Relaxed point defects in HfN2Zn (P3m1)

Each is one defect in a periodic cell, named by the atoms that it adds and removes. Nearby atoms may have rearranged, and its site needn't be the most stable one. Unless it was free, the lattice is the bulk crystal's, which may come from another functional.

One N vacancy (Hf18N35Zn18, charge +3), loosely relaxed in r2SCAN:
71
Lattice="9.7379 0 0 4.869 8.4333 0 0 0 10.5617" pbc="T T T"
N 3.222 1.887 1.182
N 6.53 1.89 1.179
N 4.877 4.691 1.194
N 8.131 4.656 1.179
N 11.362 4.66 1.181
N 6.472 7.524 1.166
N 9.746 7.5 1.171
N 13.014 7.525 1.179
Zn 4.872 0.903 2.248
Zn 1.992 0.732 2.342
Zn 7.755 0.737 2.341
Zn 3.251 3.757 2.26
Zn 6.491 3.752 2.262
Zn 9.749 4.167 2.346
Zn 4.866 6.564 2.261
Zn 8.153 6.583 2.252
Zn 11.331 6.581 2.251
N 1.633 0.928 4.172
N 4.873 0.925 4.167
N 8.109 0.932 4.171
N 3.245 3.743 4.172
N 6.496 3.741 4.173
N 9.741 3.751 4.172
N 4.873 6.56 4.173
N 8.123 6.562 4.17
N 11.357 6.558 4.171
Hf 1.622 2.799 5.146
Hf 4.86 2.796 5.132
Hf 8.106 2.804 5.148
Hf 6.488 5.609 5.134
Hf 12.976 5.612 5.135
Hf 14.597 8.423 5.144
Hf 9.728 5.618 5.194
Hf 8.116 8.419 5.196
Hf 11.343 8.417 5.193
N 3.248 1.877 6.492
N 6.509 1.876 6.488
N 9.747 1.878 6.477
N 4.88 4.689 6.471
N 8.13 4.685 6.493
N 11.365 4.685 6.489
N 6.5 7.505 6.49
N 9.748 7.499 6.5
N 12.996 7.505 6.491
Zn 1.605 0.951 7.524
Zn 4.875 0.967 7.506
Zn 8.139 0.952 7.524
Zn 9.742 3.724 7.524
Zn 3.267 3.76 7.465
Zn 6.483 3.756 7.466
Zn 4.874 6.548 7.469
Zn 8.097 6.547 7.509
Zn 11.387 6.548 7.507
N 4.871 0.96 9.448
N 3.267 3.76 9.419
N 6.465 3.759 9.417
N 4.876 6.527 9.423
N 1.584 0.956 9.494
N 8.15 0.962 9.493
N 9.74 3.696 9.495
N 8.099 6.548 9.451
N 11.378 6.543 9.451
Hf 1.737 2.87 10.319
Hf 7.985 2.878 10.321
Hf 4.856 8.291 10.317
Hf 9.725 5.614 10.359
Hf 8.116 8.42 10.355
Hf 11.345 8.418 10.356
Hf 4.862 2.8 10.459
Hf 6.493 5.607 10.467
Hf 12.976 5.616 10.458

One N vacancy (Hf18N35Zn18, charge -3), relaxed in r2SCAN:
71
Lattice="9.7379 0 0 4.869 8.4333 0 0 0 10.5617" pbc="T T T"
Hf 11.276 2.766 0.038
N 3.419 1.843 1.182
N 6.524 1.887 1.186
N 4.85 4.67 1.185
N 8.025 4.805 1.165
N 11.419 4.835 1.182
N 6.536 7.383 1.162
N 9.768 7.513 1.232
N 13.005 7.495 1.18
Zn 4.958 0.956 2.24
Zn 8.417 1.095 2.164
Zn 1.4 1.197 2.244
Zn 9.859 3.412 2.24
Zn 3.147 3.686 2.225
Zn 6.503 3.79 2.203
Zn 4.898 6.546 2.2
Zn 8.097 6.563 2.243
Zn 11.412 6.613 2.239
N 8.111 0.934 4.143
N 1.633 0.867 4.19
N 4.874 0.935 4.184
N 6.48 3.749 4.164
N 3.279 3.767 4.171
N 9.684 3.787 4.187
N 4.867 6.543 4.162
N 8.112 6.556 4.188
N 11.362 6.56 4.181
Hf 11.337 2.792 4.992
Hf 8.097 2.8 5.126
Hf 6.484 5.608 5.137
Hf 4.865 8.41 5.126
Hf 11.369 8.42 5.126
Hf 4.853 2.791 5.157
Hf 3.237 5.602 5.157
Hf 9.727 5.608 5.155
Hf 8.103 8.415 5.162
N 3.25 1.88 6.46
N 6.505 1.88 6.472
N 9.752 1.884 6.454
N 4.863 4.695 6.472
N 8.11 4.692 6.48
N 11.362 4.687 6.46
N 6.491 7.498 6.483
N 9.748 7.505 6.48
N 12.987 7.514 6.47
Zn 4.878 0.927 7.53
Zn 1.617 0.984 7.549
Zn 8.143 0.955 7.54
Zn 3.184 3.722 7.53
Zn 9.764 3.733 7.544
Zn 6.49 3.754 7.501
Zn 4.871 6.568 7.498
Zn 8.119 6.564 7.535
Zn 11.35 6.574 7.529
N 4.878 0.911 9.443
N 6.472 3.733 9.41
N 4.847 6.543 9.406
N 8.149 6.576 9.446
N 11.344 6.567 9.442
N 1.607 0.936 9.489
N 8.14 0.945 9.472
N 3.193 3.707 9.458
N 9.729 3.731 9.48
Hf 4.818 2.796 10.411
Hf 6.511 5.62 10.359
Hf 12.948 5.575 10.407
Hf 4.879 8.344 10.446
Hf 11.372 8.426 10.43
Hf 3.218 0.008 10.509
Hf 8.049 2.842 10.453
Hf 9.726 5.577 10.516

One N vacancy (Hf18N35Zn18, charge -1), relaxed in r2SCAN:
71
Lattice="9.7379 0 0 4.869 8.4333 0 0 0 10.5617" pbc="T T T"
N 3.243 1.874 1.233
N 6.539 1.88 1.206
N 4.866 4.67 1.198
N 11.401 4.742 1.218
N 8.07 4.799 1.189
N 6.554 7.407 1.179
N 9.768 7.522 1.216
N 13.003 7.488 1.168
Zn 1.373 0.884 2.169
Zn 4.885 0.964 2.243
Zn 8.389 1.022 2.19
Zn 9.639 3.581 2.157
Zn 3.239 3.752 2.247
Zn 6.517 3.766 2.234
Zn 4.887 6.56 2.219
Zn 8.133 6.579 2.247
Zn 11.389 6.573 2.242
N 1.634 0.937 4.144
N 8.122 0.942 4.146
N 9.742 3.759 4.144
N 4.876 0.943 4.181
N 3.255 3.751 4.181
N 6.49 3.753 4.175
N 4.873 6.549 4.167
N 8.118 6.56 4.182
N 11.371 6.564 4.178
Hf 8.113 2.806 5.118
Hf 11.345 2.798 5.119
Hf 6.492 5.618 5.147
Hf 9.735 5.609 5.13
Hf 12.975 5.612 5.146
Hf 4.867 8.426 5.111
Hf 8.106 8.43 5.135
Hf 11.362 8.43 5.14
Hf 4.86 2.803 5.153
N 3.253 1.879 6.478
N 6.516 1.881 6.48
N 9.755 1.886 6.467
N 4.873 4.687 6.484
N 8.128 4.694 6.474
N 11.367 4.695 6.476
N 6.501 7.508 6.471
N 9.754 7.513 6.474
N 12.998 7.517 6.474
Zn 1.625 0.947 7.536
Zn 4.875 0.937 7.534
Zn 8.147 0.958 7.537
Zn 3.228 3.743 7.526
Zn 6.499 3.752 7.509
Zn 9.746 3.753 7.533
Zn 4.87 6.564 7.49
Zn 8.137 6.574 7.519
Zn 11.355 6.573 7.527
N 6.459 3.732 9.439
N 4.858 6.506 9.414
N 8.136 6.569 9.444
N 1.605 0.942 9.48
N 4.872 0.93 9.469
N 8.159 0.958 9.494
N 3.203 3.705 9.464
N 9.737 3.732 9.472
N 11.354 6.565 9.458
Hf 4.841 2.804 10.435
Hf 8.051 2.849 10.418
Hf 6.503 5.617 10.424
Hf 12.948 5.592 10.428
Hf 4.861 8.322 10.372
Hf 11.339 2.803 10.507
Hf 9.719 5.597 10.472
Hf 8.088 8.418 10.458
Hf 11.359 8.425 10.457

One N vacancy (Hf18N35Zn18, charge +2, atomic moments summing to 0.5 μB), loosely relaxed in r2SCAN:
71
Lattice="9.7379 0 0 4.869 8.4333 0 0 0 10.5617" pbc="T T T"
N 3.239 1.878 1.195
N 6.514 1.881 1.196
N 4.876 4.69 1.189
N 8.126 4.671 1.178
N 11.36 4.674 1.192
N 6.485 7.511 1.178
N 9.746 7.501 1.179
N 13.001 7.512 1.192
Zn 1.847 0.821 2.289
Zn 7.906 0.82 2.285
Zn 4.873 0.912 2.251
Zn 6.49 3.748 2.255
Zn 3.249 3.752 2.254
Zn 9.747 4.004 2.294
Zn 4.865 6.564 2.253
Zn 8.15 6.582 2.253
Zn 11.337 6.579 2.251
N 1.63 0.93 4.169
N 4.87 0.932 4.176
N 8.112 0.931 4.168
N 3.247 3.744 4.171
N 6.494 3.744 4.172
N 9.739 3.75 4.171
N 4.871 6.557 4.171
N 8.117 6.556 4.175
N 11.361 6.556 4.176
Hf 1.619 2.797 5.142
Hf 4.86 2.797 5.138
Hf 8.104 2.796 5.143
Hf 6.482 5.609 5.139
Hf 12.975 5.61 5.139
Hf 14.596 8.423 5.14
Hf 9.73 5.619 5.173
Hf 8.113 8.417 5.173
Hf 11.345 8.418 5.169
N 3.25 1.876 6.486
N 6.505 1.876 6.485
N 9.748 1.879 6.477
N 4.877 4.688 6.478
N 8.128 4.686 6.486
N 11.366 4.686 6.485
N 6.501 7.506 6.486
N 9.748 7.501 6.491
N 12.994 7.505 6.483
Zn 1.612 0.947 7.522
Zn 8.132 0.946 7.521
Zn 4.874 0.957 7.51
Zn 9.742 3.733 7.522
Zn 3.258 3.754 7.481
Zn 6.488 3.753 7.48
Zn 4.872 6.553 7.479
Zn 8.105 6.553 7.508
Zn 11.38 6.556 7.508
N 3.259 3.752 9.435
N 6.475 3.752 9.431
N 4.867 6.536 9.431
N 8.107 6.551 9.45
N 11.375 6.552 9.45
N 4.871 0.95 9.451
N 8.143 0.95 9.479
N 1.598 0.951 9.482
N 9.74 3.714 9.484
Hf 4.868 2.8 10.449
Hf 1.704 2.852 10.357
Hf 8.022 2.853 10.357
Hf 9.732 5.621 10.381
Hf 12.977 5.62 10.45
Hf 4.865 8.326 10.355
Hf 8.116 8.42 10.381
Hf 11.35 8.422 10.383
Hf 6.495 5.619 10.46

One N vacancy (Hf18N35Zn18, charge -2, atomic moments summing to 0.7 μB), relaxed in r2SCAN:
71
Lattice="9.7379 0 0 4.869 8.4333 0 0 0 10.5617" pbc="T T T"
N 3.337 1.878 1.2
N 6.477 1.884 1.178
N 4.869 4.681 1.196
N 8.066 4.798 1.185
N 11.407 4.763 1.199
N 6.556 7.409 1.186
N 9.764 7.512 1.224
N 12.982 7.461 1.169
Zn 1.351 1.011 2.169
Zn 4.897 0.963 2.24
Zn 8.409 1.09 2.184
Zn 9.684 3.471 2.17
Zn 3.23 3.74 2.229
Zn 6.518 3.76 2.219
Zn 4.884 6.575 2.211
Zn 8.122 6.569 2.246
Zn 11.395 6.57 2.239
N 1.636 0.928 4.156
N 4.875 0.939 4.182
N 8.111 0.933 4.153
N 3.257 3.753 4.176
N 6.483 3.753 4.171
N 9.739 3.761 4.157
N 4.871 6.543 4.166
N 8.115 6.556 4.185
N 11.367 6.559 4.18
Hf 8.107 2.801 5.105
Hf 11.347 2.797 5.106
Hf 6.487 5.615 5.148
Hf 9.732 5.605 5.134
Hf 12.974 5.612 5.148
Hf 4.865 8.421 5.103
Hf 8.103 8.426 5.138
Hf 11.362 8.424 5.141
Hf 4.858 2.796 5.153
N 3.251 1.88 6.473
N 6.512 1.881 6.475
N 9.752 1.882 6.464
N 4.873 4.692 6.48
N 8.127 4.692 6.472
N 11.366 4.69 6.475
N 6.499 7.508 6.471
N 9.75 7.508 6.472
N 12.996 7.514 6.471
Zn 4.873 0.93 7.531
Zn 1.617 0.951 7.544
Zn 8.144 0.957 7.543
Zn 3.224 3.744 7.527
Zn 9.742 3.741 7.545
Zn 6.501 3.751 7.508
Zn 4.87 6.578 7.5
Zn 8.135 6.573 7.528
Zn 11.349 6.571 7.53
N 6.475 3.741 9.429
N 4.86 6.532 9.418
N 8.141 6.571 9.447
N 1.601 0.943 9.487
N 4.873 0.915 9.453
N 8.153 0.953 9.492
N 3.216 3.719 9.455
N 9.734 3.719 9.486
N 11.347 6.565 9.452
Hf 4.842 2.791 10.42
Hf 8.045 2.837 10.445
Hf 6.505 5.619 10.409
Hf 12.958 5.597 10.417
Hf 4.864 8.343 10.423
Hf 11.349 2.803 10.517
Hf 9.726 5.587 10.492
Hf 8.088 8.428 10.484
Hf 11.361 8.424 10.463

One Hf vacancy (Hf17N36Zn18, charge -4), loosely relaxed in r2SCAN:
71
Lattice="9.7379 0 0 4.869 8.4333 0 0 0 10.5617" pbc="T T T"
N 3.247 1.877 1.221
N 6.506 1.878 1.231
N 4.877 4.699 1.23
N 8.142 4.701 1.246
N 11.348 4.698 1.242
N 9.743 7.481 1.239
N 9.74 2.008 1.298
N 6.607 7.434 1.3
N 12.878 7.436 1.296
Zn 1.478 0.857 2.133
Zn 8.254 0.858 2.132
Zn 4.869 6.729 2.132
Zn 4.871 0.914 2.186
Zn 3.224 3.766 2.186
Zn 6.52 3.768 2.186
Zn 9.74 3.775 2.252
Zn 8.14 6.549 2.252
Zn 11.343 6.551 2.253
N 8.115 0.936 4.15
N 1.623 0.938 4.15
N 4.866 0.928 4.157
N 3.236 3.751 4.157
N 6.501 3.754 4.157
N 9.736 3.761 4.212
N 4.867 6.561 4.151
N 8.127 6.551 4.213
N 11.347 6.552 4.214
Hf 6.481 0 5.137
Hf 1.617 2.794 5.135
Hf 4.86 2.802 5.12
Hf 8.095 2.79 5.134
Hf 3.243 5.607 5.138
Hf 6.469 5.61 5.135
Hf 8.1 8.43 5.135
Hf 14.595 8.424 5.105
Hf 9.726 5.608 5.183
N 3.263 1.89 6.438
N 6.487 1.892 6.441
N 4.875 4.681 6.44
N 9.744 1.88 6.458
N 8.111 4.688 6.494
N 11.378 4.688 6.495
N 6.497 7.507 6.457
N 9.746 7.52 6.492
N 12.992 7.506 6.453
Zn 1.58 0.92 7.528
Zn 8.156 0.923 7.526
Zn 4.867 6.622 7.529
Zn 8.104 6.571 7.55
Zn 4.867 0.957 7.568
Zn 9.736 3.743 7.55
Zn 3.254 3.751 7.567
Zn 6.485 3.755 7.567
Zn 11.369 6.571 7.552
N 1.799 1.036 9.373
N 7.94 1.033 9.371
N 4.867 6.356 9.37
N 4.868 0.923 9.487
N 3.236 3.753 9.486
N 6.502 3.753 9.485
N 9.736 3.755 9.461
N 8.123 6.552 9.461
N 11.357 6.557 9.463
Hf 3.143 0.002 10.433
Hf 6.585 0.009 10.433
Hf 1.578 2.716 10.432
Hf 8.144 2.711 10.433
Hf 4.862 2.803 10.395
Hf 3.302 5.695 10.435
Hf 6.425 5.693 10.434
Hf 9.732 5.614 10.511

One Hf vacancy (Hf17N36Zn18, charge -3, atomic moments summing to 0.8 μB), loosely relaxed in r2SCAN:
71
Lattice="9.7379 0 0 4.869 8.4333 0 0 0 10.5617" pbc="T T T"
N 3.247 1.878 1.218
N 6.509 1.875 1.227
N 4.874 4.704 1.227
N 8.147 4.707 1.239
N 9.745 2.013 1.304
N 11.35 4.708 1.251
N 6.611 7.436 1.306
N 12.876 7.435 1.305
N 9.751 7.48 1.251
Zn 1.483 0.859 2.149
Zn 4.867 0.924 2.198
Zn 8.239 0.87 2.154
Zn 3.23 3.756 2.197
Zn 6.515 3.765 2.197
Zn 4.871 6.707 2.153
Zn 9.734 3.777 2.263
Zn 8.14 6.545 2.262
Zn 11.321 6.54 2.262
N 1.621 0.937 4.153
N 4.867 0.928 4.159
N 8.113 0.937 4.153
N 3.237 3.753 4.158
N 6.5 3.754 4.157
N 9.735 3.762 4.212
N 4.867 6.56 4.154
N 8.125 6.551 4.212
N 11.348 6.553 4.211
Hf 6.479 0 5.143
Hf 1.619 2.794 5.136
Hf 4.858 2.801 5.124
Hf 8.093 2.793 5.14
Hf 3.243 5.607 5.142
Hf 6.471 5.608 5.139
Hf 8.102 8.432 5.136
Hf 14.594 8.424 5.108
Hf 9.726 5.61 5.187
N 3.261 1.888 6.443
N 6.488 1.891 6.445
N 4.874 4.681 6.445
N 9.742 1.879 6.461
N 8.111 4.689 6.498
N 11.375 4.687 6.495
N 6.495 7.504 6.458
N 9.745 7.517 6.494
N 12.992 7.505 6.457
Zn 1.576 0.917 7.518
Zn 8.159 0.917 7.523
Zn 9.738 3.741 7.543
Zn 4.869 6.622 7.525
Zn 8.106 6.573 7.541
Zn 11.369 6.57 7.542
Zn 4.865 0.956 7.557
Zn 3.251 3.749 7.555
Zn 6.487 3.753 7.559
N 1.795 1.034 9.368
N 7.952 1.029 9.375
N 4.87 6.371 9.375
N 4.87 0.925 9.484
N 3.237 3.753 9.481
N 6.502 3.753 9.484
N 9.743 3.752 9.461
N 8.122 6.56 9.46
N 11.356 6.556 9.459
Hf 3.143 0.016 10.418
Hf 6.577 0.017 10.404
Hf 1.59 2.709 10.419
Hf 8.146 2.716 10.429
Hf 4.864 2.804 10.398
Hf 3.307 5.682 10.404
Hf 6.431 5.691 10.428
Hf 9.727 5.612 10.471

One interstitial N atom (Hf18N37Zn18, charge +1, atomic moments summing to 1.6 μB), loosely relaxed in r2SCAN:
73
Lattice="9.7379 0 0 4.869 8.4333 0 0 0 10.5617" pbc="T T T"
N 9.357 1.655 1.19
N 3.325 1.875 1.18
N 6.467 1.868 1.163
N 4.891 4.702 1.196
N 8.134 4.67 1.19
N 11.395 4.753 1.178
N 6.484 7.526 1.185
N 9.731 7.494 1.178
N 12.967 7.488 1.16
N 10.344 2.228 1.751
Zn 4.893 0.924 2.238
Zn 6.518 3.736 2.234
Zn 3.283 3.77 2.237
Zn 4.87 6.598 2.234
Zn 8.118 6.569 2.243
Zn 11.358 6.59 2.235
Zn 1.982 0.803 2.343
Zn 7.836 0.784 2.3
Zn 9.79 4.132 2.351
N 1.639 0.913 4.217
N 4.86 0.929 4.174
N 8.102 0.928 4.183
N 3.228 3.737 4.165
N 6.49 3.741 4.165
N 9.725 3.772 4.225
N 4.862 6.559 4.166
N 8.109 6.555 4.178
N 11.351 6.555 4.171
Hf 4.853 2.8 5.13
Hf 8.099 2.799 5.141
Hf 6.472 5.603 5.129
Hf 12.966 5.606 5.13
Hf 14.594 8.419 5.141
Hf 11.343 2.797 5.154
Hf 9.719 5.621 5.19
Hf 8.108 8.408 5.19
Hf 11.338 8.414 5.158
N 3.249 1.885 6.487
N 6.489 1.882 6.469
N 9.738 1.879 6.478
N 4.869 4.689 6.468
N 8.114 4.689 6.493
N 11.367 4.686 6.491
N 6.491 7.497 6.492
N 9.743 7.503 6.495
N 12.988 7.494 6.471
Zn 8.107 0.937 7.476
Zn 1.609 0.95 7.523
Zn 4.869 0.958 7.503
Zn 9.736 3.736 7.528
Zn 3.253 3.757 7.504
Zn 6.479 3.755 7.484
Zn 4.866 6.55 7.485
Zn 8.088 6.549 7.519
Zn 11.373 6.556 7.502
N 4.848 0.939 9.43
N 8.087 0.922 9.41
N 3.241 3.745 9.447
N 6.46 3.76 9.425
N 4.866 6.521 9.428
N 11.351 6.541 9.431
N 8.095 6.55 9.45
N 1.595 0.955 9.477
N 9.737 3.709 9.482
Hf 8.021 2.811 10.327
Hf 4.831 8.354 10.316
Hf 1.681 2.837 10.385
Hf 4.85 2.782 10.441
Hf 6.468 5.6 10.449
Hf 9.708 5.614 10.394
Hf 12.952 5.615 10.442
Hf 8.101 8.409 10.396
Hf 11.315 8.405 10.367

One interstitial N atom (Hf18N37Zn18, charge +3), loosely relaxed in r2SCAN:
73
Lattice="9.7379 0 0 4.869 8.4333 0 0 0 10.5617" pbc="T T T"
N 3.232 1.872 1.192
N 6.525 1.877 1.195
N 4.876 4.681 1.191
N 8.131 4.679 1.175
N 11.364 4.675 1.178
N 6.509 7.479 1.181
N 9.75 7.5 1.169
N 12.985 7.487 1.171
N 9.755 2.143 1.347
N 9.751 1.188 2.022
Zn 8.16 6.542 2.25
Zn 11.322 6.546 2.249
Zn 4.875 0.904 2.254
Zn 3.244 3.732 2.256
Zn 6.495 3.736 2.254
Zn 4.871 6.522 2.251
Zn 2.123 0.625 2.408
Zn 7.631 0.627 2.402
Zn 9.744 4.204 2.359
N 1.648 0.936 4.206
N 4.87 0.928 4.179
N 8.093 0.933 4.205
N 3.243 3.746 4.171
N 6.5 3.751 4.171
N 9.741 3.755 4.185
N 4.869 6.582 4.165
N 8.123 6.57 4.174
N 11.356 6.571 4.172
Hf 4.862 2.807 5.135
Hf 6.479 5.62 5.13
Hf 12.977 5.616 5.127
Hf 8.101 2.812 5.164
Hf 11.361 2.818 5.171
Hf 9.729 5.626 5.188
Hf 8.125 8.417 5.225
Hf 11.334 8.419 5.222
Hf 14.597 8.424 5.174
N 3.256 1.883 6.499
N 6.5 1.883 6.499
N 9.748 1.888 6.484
N 4.879 4.698 6.476
N 8.122 4.694 6.489
N 11.374 4.695 6.488
N 6.496 7.511 6.502
N 9.746 7.501 6.506
N 12.995 7.508 6.496
Zn 1.603 0.958 7.53
Zn 4.872 0.981 7.52
Zn 8.136 0.957 7.524
Zn 9.74 3.749 7.514
Zn 3.273 3.768 7.476
Zn 6.479 3.764 7.478
Zn 4.87 6.547 7.479
Zn 8.092 6.546 7.51
Zn 11.392 6.543 7.51
N 4.864 0.95 9.449
N 3.278 3.75 9.426
N 6.46 3.75 9.427
N 4.867 6.522 9.426
N 8.098 6.546 9.441
N 11.381 6.55 9.44
N 8.153 0.949 9.484
N 1.58 0.956 9.495
N 9.736 3.72 9.465
Hf 1.716 2.879 10.314
Hf 8.007 2.863 10.32
Hf 9.731 5.624 10.348
Hf 4.858 8.294 10.322
Hf 6.486 5.609 10.446
Hf 8.109 8.415 10.361
Hf 11.34 8.418 10.361
Hf 4.862 2.787 10.468
Hf 12.97 5.609 10.452

One interstitial N atom (Hf18N37Zn18, charge -1), loosely relaxed in r2SCAN:
73
Lattice="9.7379 0 0 4.869 8.4333 0 0 0 10.5617" pbc="T T T"
N 8.109 4.685 1.148
N 3.25 1.879 1.168
N 6.504 1.891 1.184
N 9.737 1.884 1.153
N 4.886 4.694 1.185
N 11.349 4.699 1.184
N 6.497 7.497 1.151
N 9.742 7.483 1.187
N 12.993 7.506 1.192
Zn 1.616 0.937 2.155
Zn 4.878 0.944 2.211
Zn 8.124 0.945 2.203
Zn 6.485 3.748 2.239
Zn 3.254 3.754 2.21
Zn 9.722 3.763 2.191
Zn 8.116 6.544 2.192
Zn 11.331 6.545 2.24
Zn 4.877 6.57 2.202
N 1.556 0.899 4.065
N 4.866 0.913 4.137
N 8.092 0.919 4.12
N 3.222 3.757 4.135
N 9.677 3.764 4.115
N 8.099 6.495 4.116
N 4.842 6.55 4.119
N 6.437 3.715 4.165
N 11.341 6.546 4.164
Hf 11.305 2.775 5.021
Hf 8.056 8.4 5.021
Hf 8.054 2.78 5.107
Hf 6.432 5.581 5.108
Hf 9.684 5.59 5.127
Hf 12.961 5.602 5.117
Hf 11.334 8.416 5.116
Hf 14.562 8.406 5.1
Hf 4.77 2.755 5.198
N 2.925 1.69 6.225
N 6.626 1.85 6.449
N 9.712 1.859 6.425
N 4.914 4.817 6.449
N 6.465 7.482 6.421
N 12.976 7.493 6.448
N 8.129 4.695 6.457
N 11.38 4.666 6.464
N 9.73 7.525 6.465
N 3.956 2.285 7.036
Zn 1.514 0.877 7.47
Zn 8.16 0.934 7.485
Zn 9.761 3.711 7.461
Zn 6.498 3.754 7.459
Zn 4.888 6.603 7.487
Zn 8.093 6.603 7.462
Zn 11.354 6.556 7.486
Zn 5.149 0.853 7.601
Zn 3.309 4.033 7.603
N 1.627 0.936 9.411
N 8.114 0.929 9.428
N 6.479 3.739 9.407
N 9.733 3.744 9.413
N 4.864 6.562 9.429
N 8.108 6.556 9.412
N 11.362 6.558 9.433
N 4.9 0.903 9.518
N 3.229 3.79 9.52
Hf 4.857 2.799 10.402
Hf 8.093 2.796 10.389
Hf 11.344 2.808 10.393
Hf 6.472 5.601 10.388
Hf 9.721 5.61 10.382
Hf 12.974 5.632 10.445
Hf 8.112 8.414 10.394
Hf 11.368 8.411 10.442
Hf 14.599 8.425 10.385

One interstitial N atom (Hf18N37Zn18, charge -3), loosely relaxed in r2SCAN:
73
Lattice="9.7379 0 0 4.869 8.4333 0 0 0 10.5617" pbc="T T T"
Hf 4.869 8.427 0.3
N 9.762 2.14 1.033
N 6.72 7.365 1.027
N 12.755 7.376 1.039
N 3.256 1.881 1.211
N 6.503 1.882 1.215
N 4.877 4.693 1.215
N 8.131 4.692 1.188
N 11.359 4.696 1.191
N 9.742 7.492 1.19
Zn 4.867 0.895 2.233
Zn 3.209 3.772 2.234
Zn 6.533 3.77 2.237
Zn 9.748 3.78 2.237
Zn 11.33 6.549 2.236
Zn 8.144 6.557 2.233
Zn 7.977 0.961 2.286
Zn 1.713 1.051 2.278
Zn 4.883 6.423 2.288
N 4.868 8.428 2.466
N 4.866 0.93 4.185
N 1.791 1.034 4.222
N 7.942 1.026 4.227
N 3.242 3.75 4.187
N 6.499 3.75 4.191
N 9.738 3.736 4.184
N 4.867 6.361 4.23
N 8.107 6.564 4.18
N 11.369 6.565 4.184
Hf 14.604 8.431 4.53
Hf 4.857 2.798 5.102
Hf 9.727 5.611 5.091
Hf 1.622 2.798 5.224
Hf 8.097 2.796 5.217
Hf 6.481 5.605 5.219
Hf 12.972 5.613 5.218
Hf 8.106 8.427 5.215
Hf 11.346 8.43 5.224
N 3.268 1.893 6.52
N 6.486 1.884 6.524
N 9.743 1.891 6.464
N 4.877 4.674 6.521
N 8.133 4.693 6.488
N 11.362 4.687 6.488
N 6.506 7.494 6.458
N 9.738 7.504 6.488
N 12.978 7.494 6.453
Zn 1.499 0.862 7.527
Zn 8.238 0.864 7.53
Zn 4.869 0.998 7.537
Zn 3.299 3.73 7.536
Zn 6.448 3.721 7.535
Zn 9.736 3.784 7.477
Zn 8.149 6.542 7.474
Zn 11.327 6.54 7.476
Zn 4.865 6.701 7.529
N 4.871 0.964 9.45
N 3.278 3.745 9.448
N 6.475 3.73 9.446
N 9.742 3.796 9.374
N 8.16 6.539 9.371
N 11.325 6.537 9.372
N 1.589 0.914 9.472
N 8.159 0.921 9.481
N 4.872 6.602 9.481
Hf 11.323 2.797 10.347
Hf 4.87 2.809 10.449
Hf 8.153 2.801 10.379
Hf 9.735 5.616 10.432
Hf 6.506 5.653 10.364
Hf 12.97 5.661 10.377
Hf 8.082 8.399 10.366
Hf 11.392 8.402 10.356

One interstitial N atom (Hf18N37Zn18, charge +2, atomic moments summing to 0.8 μB), loosely relaxed in r2SCAN:
73
Lattice="9.7379 0 0 4.869 8.4333 0 0 0 10.5617" pbc="T T T"
N 3.222 1.875 1.203
N 6.531 1.872 1.197
N 9.728 2.222 1.216
N 4.879 4.674 1.203
N 8.128 4.699 1.179
N 11.368 4.701 1.179
N 6.507 7.47 1.186
N 9.745 7.511 1.18
N 12.975 7.461 1.185
N 9.751 1.241 1.918
Zn 4.873 0.918 2.254
Zn 3.238 3.732 2.253
Zn 6.506 3.724 2.251
Zn 9.75 4.165 2.331
Zn 4.871 6.521 2.256
Zn 8.143 6.567 2.252
Zn 11.334 6.564 2.251
Zn 2.008 0.698 2.391
Zn 7.742 0.677 2.382
N 1.652 0.924 4.242
N 4.875 0.925 4.184
N 8.099 0.925 4.23
N 3.245 3.738 4.175
N 6.5 3.738 4.174
N 9.744 3.747 4.179
N 4.876 6.566 4.177
N 8.125 6.561 4.182
N 11.358 6.559 4.18
Hf 4.862 2.794 5.14
Hf 3.238 5.607 5.134
Hf 6.488 5.605 5.135
Hf 1.623 2.797 5.163
Hf 8.106 2.8 5.157
Hf 9.73 5.614 5.181
Hf 4.864 8.411 5.174
Hf 8.123 8.415 5.209
Hf 11.341 8.413 5.204
N 3.26 1.879 6.512
N 6.502 1.878 6.504
N 9.749 1.88 6.485
N 4.88 4.688 6.478
N 8.125 4.689 6.492
N 11.377 4.689 6.489
N 6.501 7.497 6.507
N 9.75 7.495 6.508
N 12.999 7.497 6.502
Zn 1.609 0.946 7.53
Zn 8.135 0.945 7.522
Zn 4.876 0.965 7.526
Zn 9.744 3.746 7.499
Zn 3.268 3.756 7.491
Zn 6.485 3.753 7.486
Zn 4.876 6.538 7.492
Zn 8.102 6.546 7.515
Zn 11.385 6.545 7.512
N 9.739 3.747 9.443
N 3.279 3.759 9.437
N 6.444 3.757 9.432
N 4.871 6.531 9.435
N 8.094 6.557 9.445
N 11.374 6.554 9.442
N 1.574 0.947 9.493
N 4.864 0.944 9.458
N 8.147 0.944 9.479
Hf 1.69 2.863 10.314
Hf 8.032 2.855 10.309
Hf 9.722 5.634 10.359
Hf 4.846 8.298 10.357
Hf 8.098 8.423 10.387
Hf 11.343 8.418 10.388
Hf 4.86 2.793 10.469
Hf 6.487 5.605 10.453
Hf 12.965 5.617 10.458
